Relaxed structures: P63/mmc Zr(0001) on Cc Ga2S3(010)

15 cells of Zr(0001) on 2 of Ga2S3(010), with [1-210] along [101]; the film is strained by +0.2% and −1.9% in the plane and +0.6% along its normal. The learned potential PET-MAD placed the film on the substrate, for up to three pairs of terminations. DFT then relaxed up to 6 Å on each side of the interface, with the rest of the substrate held and the rest of the film rigid, and the same atoms of each slab alone.

The strained slab of P63/mmc Zr(0001) alone (Zr75), relaxed in r2SCAN+rVV10:
75
Lattice="1.291 9.5144 0 -14.0542 0 0 0 0 24" pbc="T T F"
Zr -8.095 0.547 6.943
Zr -13.627 1.182 6.941
Zr -5.111 1.818 6.939
Zr -10.649 2.45 6.942
Zr -2.128 3.083 6.942
Zr -7.664 3.72 6.941
Zr -13.2 4.355 6.942
Zr -4.683 4.985 6.943
Zr -10.217 5.622 6.941
Zr -1.698 6.258 6.94
Zr -7.234 6.891 6.942
Zr -12.77 7.523 6.942
Zr -4.249 8.158 6.942
Zr -9.785 8.795 6.942
Zr -1.27 9.428 6.944
Zr -6.24 0.385 9.358
Zr -11.776 1.02 9.357
Zr -3.259 1.655 9.357
Zr -8.794 2.288 9.36
Zr -0.275 2.921 9.358
Zr -5.812 3.556 9.357
Zr -11.347 4.191 9.359
Zr -2.827 4.825 9.361
Zr -8.363 5.46 9.357
Zr 0.153 6.093 9.356
Zr -5.38 6.727 9.358
Zr -10.916 7.362 9.36
Zr -2.397 7.996 9.359
Zr -7.932 8.63 9.358
Zr 0.586 9.264 9.36
Zr -8.068 0.554 12.002
Zr -13.604 1.188 12.002
Zr -5.085 1.823 12.002
Zr -10.621 2.457 12.002
Zr -2.102 3.091 12.002
Zr -7.638 3.725 12.002
Zr -13.174 4.36 12.002
Zr -4.655 4.994 12.002
Zr -10.191 5.628 12.002
Zr -1.672 6.263 12.002
Zr -7.208 6.897 12.002
Zr -12.743 7.531 12.002
Zr -4.225 8.165 12.002
Zr -9.76 8.8 12.002
Zr -1.242 9.434 12.002
Zr -6.224 0.384 14.615
Zr -11.759 1.019 14.615
Zr -3.241 1.653 14.615
Zr -8.776 2.287 14.615
Zr -0.258 2.921 14.615
Zr -5.793 3.556 14.615
Zr -11.329 4.19 14.615
Zr -2.811 4.824 14.615
Zr -8.346 5.459 14.615
Zr 0.173 6.093 14.615
Zr -5.363 6.727 14.615
Zr -10.899 7.361 14.615
Zr -2.38 7.996 14.615
Zr -7.916 8.63 14.615
Zr 0.603 9.264 14.615
Zr -8.063 0.56 17.055
Zr -13.599 1.194 17.055
Zr -5.081 1.829 17.055
Zr -10.616 2.463 17.055
Zr -2.098 3.097 17.055
Zr -7.633 3.731 17.055
Zr -13.169 4.366 17.055
Zr -4.65 5 17.055
Zr -10.186 5.634 17.055
Zr -1.667 6.269 17.055
Zr -7.203 6.903 17.055
Zr -12.739 7.537 17.055
Zr -4.22 8.171 17.055
Zr -9.755 8.806 17.055
Zr -1.237 9.44 17.055
